Relaxed surfaces of Sb2NAc3 (Pnma)

Miller indices refer to the conventional cell with roughly a = 9.6 Å, b = 4.6 Å, c = 18.5 Å. A slab's termination, or an adsorbate's site, needn't be the most stable one. Unless it was free, the lattice is the bulk crystal's, which may come from another functional.

A (101) slab (24 Ac, 8 N and 16 Sb atoms), relaxed in r2SCAN:
48
Lattice="4.6455 0 0 0 20.7781 0 0 0 35.0906" pbc="T T F"
Sb 3.484 9.521 8.114
Ac 1.161 11.446 9.434
Ac 1.161 7.749 9.716
Ac 1.161 15.984 11.006
N 1.161 9.739 11.086
Sb 3.484 18.327 11.121
Sb 3.484 13.29 11.322
Sb 3.484 6.311 11.758
Ac 3.484 9.821 12.193
Ac 1.161 20.333 12.597
Ac 3.484 3.067 12.734
N 3.484 0.755 13.248
N 1.161 15.799 13.347
Ac 1.161 13.443 13.893
Ac 3.484 16.782 14.133
Ac 1.161 6.643 14.361
Sb 1.161 10.053 15.02
Sb 1.161 3.206 15.103
Ac 3.484 0.613 15.69
N 3.484 6.619 15.653
Sb 1.161 18.999 15.797
Sb 3.484 14.136 16.334
Ac 3.484 8.629 16.958
Ac 3.484 4.777 17.124
Ac 1.161 16.002 17.967
Ac 1.161 12.149 18.132
Sb 1.161 6.642 18.757
Sb 3.484 1.779 19.294
N 1.161 14.159 19.438
Ac 1.161 20.165 19.4
Sb 3.484 17.573 19.988
Sb 3.484 10.725 20.071
Ac 3.484 14.135 20.729
Ac 1.161 3.997 20.957
Ac 3.484 7.335 21.198
N 3.484 4.979 21.743
N 1.161 20.024 21.842
Ac 1.161 17.711 22.357
Ac 3.484 0.445 22.493
Ac 1.161 10.957 22.898
Sb 1.161 14.467 23.332
Sb 1.161 7.488 23.768
Sb 1.161 2.451 23.97
N 3.484 11.039 24.005
Ac 3.484 4.794 24.085
Ac 3.484 13.029 25.375
Ac 3.484 9.332 25.657
Sb 1.161 11.257 26.977

A (001) slab (12 Ac, 4 N and 8 Sb atoms), relaxed in r2SCAN with the first 11 atoms held:
24
Lattice="4.6455 0 0 0 9.5822 0 0 0 32.7612" pbc="T T F"
Sb 3.484 2.42 12.339
Sb 1.161 7.162 14.014
Ac 1.161 1.431 14.514
Ac 3.484 4.677 15.096
N 1.161 3.54 15.643
Sb 3.484 0.761 17.118
Ac 1.161 7.899 17.55
Ac 1.161 3.108 18.021
Sb 3.484 5.552 18.453
N 1.161 8.331 19.928
Ac 3.484 9.468 20.475
Sb 1.161 3.952 8.065
Ac 3.484 6.381 8.399
Ac 3.484 1.756 8.979
Sb 1.161 8.849 9.192
N 3.484 6.045 10.727
Ac 1.161 4.929 11.297
Ac 3.484 8.171 11.81
Ac 1.161 6.243 21.08
Sb 1.161 2.387 21.537
Sb 3.484 7.211 23.233
Ac 3.484 3.345 23.59
Ac 1.161 0.151 24.256
N 3.484 1.274 24.489

A (111) slab (36 Ac, 12 N and 24 Sb atoms), relaxed in r2SCAN:
72
Lattice="10.6489 0 0 2.0266 18.9047 0 0 0 28.9724" pbc="T T F"
Sb 9.022 15.142 8.119
Ac 4.665 2.876 8.481
N 5.574 13.416 8.931
Ac 7.539 12.283 9.003
Ac 5.911 15.7 9.175
Ac 10.101 17.985 9.412
N 6.257 3.838 9.638
Ac 6.133 6.14 9.898
Ac 3.615 12.492 10
Sb 4.967 0.158 10.152
Sb 5.804 9.568 10.193
Sb 3.023 5.139 10.292
Sb 2.78 15.825 10.344
Sb 11.115 11.096 10.527
Sb 10.046 1.741 10.696
Ac 10.415 14.594 11.071
Ac 2.328 8.316 11.241
Ac 10.616 5.007 11.635
N 10.032 17.049 11.566
Ac 6.801 2.566 11.813
Ac 9.079 8.846 11.778
Sb 7.212 14.077 12.095
Ac 2.767 1.775 12.164
N 10.972 7.401 12.209
N 3.689 12.415 12.572
Ac 12.024 17.951 12.643
Sb 7.528 5.84 12.829
Ac 5.634 11.168 13.142
Ac 4.072 14.773 13.224
Ac 8.035 17.229 13.182
N 4.659 2.757 13.353
Ac 4.265 5.065 13.73
Ac 1.692 11.614 13.922
Sb 4.75 18.112 14.235
Sb 3.616 8.637 14.293
Sb 11.507 14.881 14.446
Sb 1.168 4.024 14.527
Sb 7.925 0.793 14.737
Sb 9.059 10.268 14.68
Ac 10.983 7.29 15.051
Ac 8.411 13.84 15.242
N 8.017 16.148 15.619
Ac 8.604 4.132 15.748
Ac 4.641 1.676 15.79
Ac 7.041 7.737 15.83
Sb 5.147 13.065 16.144
Ac 0.651 0.953 16.33
N 8.986 6.489 16.401
N 1.703 11.504 16.763
Ac 9.908 17.13 16.808
Sb 5.464 4.828 16.878
Ac 3.596 10.058 17.195
Ac 5.874 16.339 17.16
Ac 2.06 13.897 17.338
N 2.643 1.856 17.406
Ac 10.347 10.589 17.731
Ac 2.26 4.31 17.901
Sb 2.629 17.164 18.276
Sb 1.56 7.809 18.445
Sb 9.895 3.08 18.628
Sb 9.653 13.766 18.68
Sb 6.872 9.337 18.779
Sb 7.709 18.747 18.82
Ac 9.06 6.413 18.972
Ac 6.542 12.765 19.074
N 6.418 15.067 19.335
Ac 2.575 0.92 19.56
Ac 6.764 3.205 19.798
N 7.101 5.489 20.041
Ac 5.136 6.622 19.969
Ac 8.011 16.029 20.491
Sb 3.653 3.763 20.854

A (100) slab (24 Ac, 8 N and 16 Sb atoms), relaxed in r2SCAN:
48
Lattice="4.6455 0 0 0 18.4367 0 0 0 38.234" pbc="T T F"
Sb 3.484 12.842 7.948
Ac 1.161 10.498 8.607
Sb 3.484 8.405 9.865
Ac 1.161 13.964 9.998
N 1.161 11.732 10.716
Ac 3.484 11.245 11.72
Ac 1.161 7.357 12.075
Sb 3.484 14.765 12.539
N 3.484 6.563 13.246
Ac 1.161 17.221 13.452
Ac 3.484 4.307 13.819
Sb 1.161 10.016 14.293
Sb 3.484 0.902 14.545
Ac 1.161 13.683 14.88
Ac 3.484 7.851 15.312
N 1.161 16.036 15.477
Sb 1.161 5.226 16.024
Ac 3.484 16.531 16.647
Ac 1.161 1.899 17.007
Sb 3.484 13.17 17.342
Ac 1.161 10.573 17.993
N 3.484 2.47 18.128
Ac 3.484 4.832 18.521
Sb 3.484 8.374 19.037
Sb 1.161 17.592 19.197
Ac 1.161 14.05 19.713
N 1.161 11.689 20.106
Ac 3.484 1.355 20.241
Sb 1.161 3.952 20.892
Ac 3.484 11.117 21.227
Ac 1.161 7.313 21.587
Sb 3.484 14.445 22.21
N 3.484 6.818 22.757
Ac 1.161 17.069 22.922
Ac 3.484 4.465 23.353
Sb 1.161 10.121 23.689
Sb 3.484 0.798 23.941
Ac 1.161 13.525 24.415
Ac 3.484 8.003 24.781
N 1.161 15.782 24.988
Sb 1.161 5.547 25.695
Ac 3.484 16.576 26.159
Ac 1.161 2.027 26.514
N 3.484 2.514 27.518
Ac 3.484 4.746 28.236
Sb 1.161 17.623 28.369
Ac 3.484 1.28 29.627
Sb 1.161 3.624 30.286
